Relaxed surfaces of MgHfAs2 (R-3m)

Miller indices refer to the conventional cell with roughly a = 3.8 Å, c = 19.3 Å. A slab's termination, or an adsorbate's site, needn't be the most stable one. Unless it was free, the lattice is the bulk crystal's, which may come from another functional.

A (10-14) slab (12 As, 6 Hf and 6 Mg atoms), relaxed in r2SCAN:
24
Lattice="3.848 0 0 0 7.7947 0 0 0 28.7326" pbc="T T F"
As 0 4.089 7.327
As 0 0.049 7.47
Mg 1.924 2.121 7.628
Hf 1.924 5.918 7.752
Mg 0 4.031 10.112
Hf 0 0.188 10.197
As 1.924 2.061 10.313
As 1.924 6.016 10.327
As 0 0.072 12.937
As 0 3.906 12.987
Hf 1.924 1.981 13.052
Mg 1.924 5.88 13.058
Mg 0 0.015 15.675
As 1.924 1.989 15.746
Hf 0 3.914 15.681
As 1.924 5.823 15.796
As 0 3.835 18.42
As 0 7.674 18.406
Hf 1.924 5.707 18.535
Mg 1.924 1.864 18.621
Hf 0 7.772 20.98
Mg 0 3.774 21.104
As 1.924 5.846 21.263
As 1.924 1.806 21.405

A (10-17) slab (28 As, 14 Hf and 14 Mg atoms), relaxed in r2SCAN:
56
Lattice="7.6959 0 0 -1.924 10.0735 0 0 0 29.8303" pbc="T T F"
Mg 5.77 9.472 7.865
As 0.045 7.962 8.013
As 3.802 7.958 8.02
Hf 1.918 6.274 8.837
As 0.006 4.395 8.927
As 3.842 4.409 8.912
Hf 5.779 6.249 8.871
Mg 1.953 2.72 9.739
Mg 5.742 2.719 9.732
As 3.85 0.731 10.11
As -0.002 0.754 10.063
Hf 0.03 8.98 10.556
Hf 3.819 8.974 10.556
As 1.923 7.108 11.261
As 5.773 7.128 11.293
Mg -0.006 5.138 11.639
Mg 3.855 5.133 11.635
As 1.915 3.259 12.33
As 5.781 3.255 12.324
Hf 0 1.414 12.848
Hf 3.848 1.378 12.762
As -0.006 9.608 13.226
As 3.852 9.609 13.235
Mg 1.927 7.73 13.917
Mg 5.769 7.731 13.931
As 0.004 5.816 14.415
As 3.843 5.817 14.402
Hf 1.953 3.963 14.919
Hf 5.743 3.969 14.912
As -0.004 2.117 15.416
As 3.852 2.115 15.428
Mg 1.927 0.202 15.899
Mg 5.769 0.203 15.913
As 1.92 8.397 16.595
As 5.777 8.398 16.605
Hf 0 6.519 16.982
Hf 3.848 6.555 17.068
As 1.915 4.677 17.506
As 5.781 4.673 17.5
Mg 0.006 2.794 18.191
Mg 3.841 2.799 18.196
As 1.923 0.804 18.537
As 5.773 0.824 18.569
Hf 1.953 9.032 19.275
Hf 5.742 9.026 19.275
As 3.846 7.202 19.72
As 0.002 7.178 19.767
Mg 1.954 5.213 20.098
Mg 5.743 5.213 20.092
As -0.006 3.537 20.903
As 3.854 3.524 20.919
Hf 1.917 1.684 20.959
Hf 5.778 1.659 20.993
As 1.97 10.048 21.81
As 5.727 10.044 21.818
Mg 0.002 8.534 21.965
